Relaxed structures: In0.25Ga0.75As/In0.5Al0.5As0.375P0.625 on In0.25Al0.75As(001)

Each layer is strained to the substrate's lattice, and an alloy is one quasirandom cell.

Bulk In0.5Al0.5As0.375P0.625, strained in its (001) plane (8 Al, 6 As, 8 In and 10 P atoms), relaxed in r2SCAN+rVV10:
32
Lattice="8.1614 0 0 0 8.1614 0 0 0 11.4122" pbc="T T T"
In 0.089 4.122 0.703
Al 4.001 4.16 0.672
In 4.054 8.082 0.711
In 0.028 8.112 0.751
As 6.013 4.089 2.054
P 2.166 4.211 2.177
P 6.113 8.154 2.182
P 2.051 8.051 2.292
In 2.079 2.087 3.619
Al 2.073 6.092 3.633
In 6.08 2.036 3.658
In 6.088 6.125 3.672
P 0.116 6.012 4.988
P 0.006 2.144 5.098
P 3.958 6.124 5.098
P 4.068 2.04 5.208
Al 4.084 4.112 6.418
Al 8.153 4.119 6.416
In 0.079 8.124 6.437
Al 4.006 8.134 6.422
P 6.111 4.201 7.697
As 2.045 4.084 7.813
As 6.008 8.051 7.808
P 2.167 8.15 7.915
Al 2.079 2.016 9.178
In 6.083 2.115 9.186
Al 6.042 6.046 9.204
Al 2.114 6.132 9.208
As 0 6.131 10.471
As 0.112 2.021 10.597
P 4.071 6.017 10.592
As 3.961 2.134 10.716

A superlattice of the two layers (10 Al, 31 As, 17 Ga, 21 In and 17 P atoms), relaxed in r2SCAN:
96
Lattice="8.1614 0 0 0 8.1614 0 0 0 34.3782" pbc="T T T"
Ga 8.148 4.089 0.712
In 8.149 8.151 0.694
Ga 4.101 4.091 0.753
Ga 4.1 8.149 0.756
As 2.125 0.003 2.136
As 2.033 4.076 2.053
As 6.132 4.088 2.179
As 6.048 8.157 2.249
Ga 6.11 2.055 3.627
Ga 6.111 6.108 3.61
In 2.049 2.063 3.669
In 2.049 6.097 3.661
As 4.184 2.049 5.146
As 8.058 2.04 5.131
As 4.199 6.11 5.116
As 8.044 6.12 5.101
Ga 4.135 4.096 6.494
Ga 8.102 4.096 6.495
Ga 4.138 8.143 6.498
Ga 8.105 8.144 6.497
As 2.048 4.165 7.79
As 2.04 8.071 7.81
As 6.108 4.08 7.931
As 6.122 -0.001 7.952
In 2.057 2.048 9.308
Ga 6.108 2.054 9.312
Ga 2.056 6.105 9.286
Ga 6.112 6.107 9.308
As 8.053 2.122 10.745
As 8.151 6.043 10.657
As 4.1 6.122 10.719
As 4.192 2.036 10.807
Ga 4.13 4.098 12.144
Ga 8.099 4.103 12.148
Ga 4.146 8.142 12.154
In 8.092 8.141 12.203
As 2.035 4.082 13.411
As 2.157 0.002 13.518
As 6.107 4.1 13.64
As 5.997 8.153 13.765
In 2.074 2.073 15.045
In 2.074 6.093 15.042
Ga 6.067 2.081 15.109
Ga 6.068 6.091 15.106
As 8.084 2.03 16.495
As 8.076 6.137 16.476
As 4.136 2.146 16.628
As 4.147 6.02 16.608
In 0.027 4.096 18.062
Al 4.05 4.097 18.086
In 8.151 8.15 18.11
In 4.08 8.15 18.111
As 6.017 4.076 19.495
P 2.143 4.18 19.498
P 6.118 0.008 19.595
P 2.034 8.076 19.627
Al 2.067 6.088 20.947
In 2.065 2.089 20.985
In 6.09 2.03 21.078
In 6.087 6.134 21.061
P 0.131 6.012 22.335
P 3.936 6.125 22.439
P 0.019 2.143 22.486
P 4.051 2.04 22.574
Al 4.075 4.118 23.764
Al 8.16 4.127 23.77
In 0.086 8.113 23.793
Al 3.996 8.13 23.767
P 6.109 4.205 25.03
As 6.005 8.049 25.141
As 2.045 4.088 25.158
P 2.169 8.148 25.259
Al 2.079 2.016 26.505
In 6.084 2.116 26.516
Al 6.042 6.047 26.532
Al 2.115 6.135 26.537
As 0.005 6.132 27.787
As 0.118 2.019 27.919
P 4.068 6.019 27.904
As 3.956 2.133 28.035
In 0.117 4.125 29.425
Al 3.993 4.165 29.385
In 4.054 8.078 29.431
In 0.041 8.106 29.478
As 6.017 4.097 30.719
P 2.184 4.218 30.914
P 6.116 8.148 30.882
P 2.062 8.036 31.023
In 2.101 2.077 32.329
In 6.077 2.056 32.31
In 6.093 6.106 32.347
Al 2.09 6.092 32.386
P 8.154 2.154 33.735
P 0.089 6.005 33.688
P 4.015 6.12 33.822
P 4.105 2.038 33.886
